Relaxed surfaces of Zr8ON6 (Fm-3m)

Miller indices refer to the conventional cell with roughly a = 9.2 Å. A slab's termination, or an adsorbate's site, needn't be the most stable one. Unless it was free, the lattice is the bulk crystal's, which may come from another functional.

A (100) slab (18 N, 3 O and 24 Zr atoms), relaxed in r2SCAN with the first 15 atoms held:
45
Lattice="6.4826 0 0 0 6.4826 0 0 0 26.4922" pbc="T T F"
O 0 0 12.084
N 3.241 0 12.084
Zr 1.644 1.644 12.084
Zr 4.839 1.644 12.084
N 0 3.241 12.084
Zr 1.644 4.839 12.084
Zr 4.839 4.839 12.084
Zr 3.241 3.241 14.343
Zr 0 0 14.408
Zr 3.241 0 14.376
N 1.621 1.621 14.376
N 4.862 1.621 14.376
Zr 0 3.241 14.376
N 1.621 4.862 14.376
N 4.862 4.862 14.376
N 3.241 0 7.407
N 0 3.241 7.407
O 3.241 3.241 7.497
Zr 1.625 1.625 7.633
Zr 4.858 1.625 7.633
Zr 1.625 4.858 7.633
Zr 4.858 4.858 7.633
Zr 0 0 9.766
Zr 3.241 0 9.817
N 1.623 1.623 9.796
N 4.86 1.623 9.796
Zr 0 3.241 9.817
Zr 3.241 3.241 9.785
N 1.623 4.86 9.796
N 4.86 4.86 9.796
N 3.241 0 16.671
Zr 1.562 1.562 16.671
Zr 4.921 1.562 16.671
N 0 3.241 16.671
O 3.241 3.241 16.724
Zr 1.562 4.921 16.671
Zr 4.921 4.921 16.671
Zr 3.241 0 18.844
Zr 0 3.241 18.844
Zr 0 0 18.916
Zr 3.241 3.241 18.894
N 1.652 1.652 19.05
N 4.831 1.652 19.05
N 1.652 4.831 19.05
N 4.831 4.831 19.05
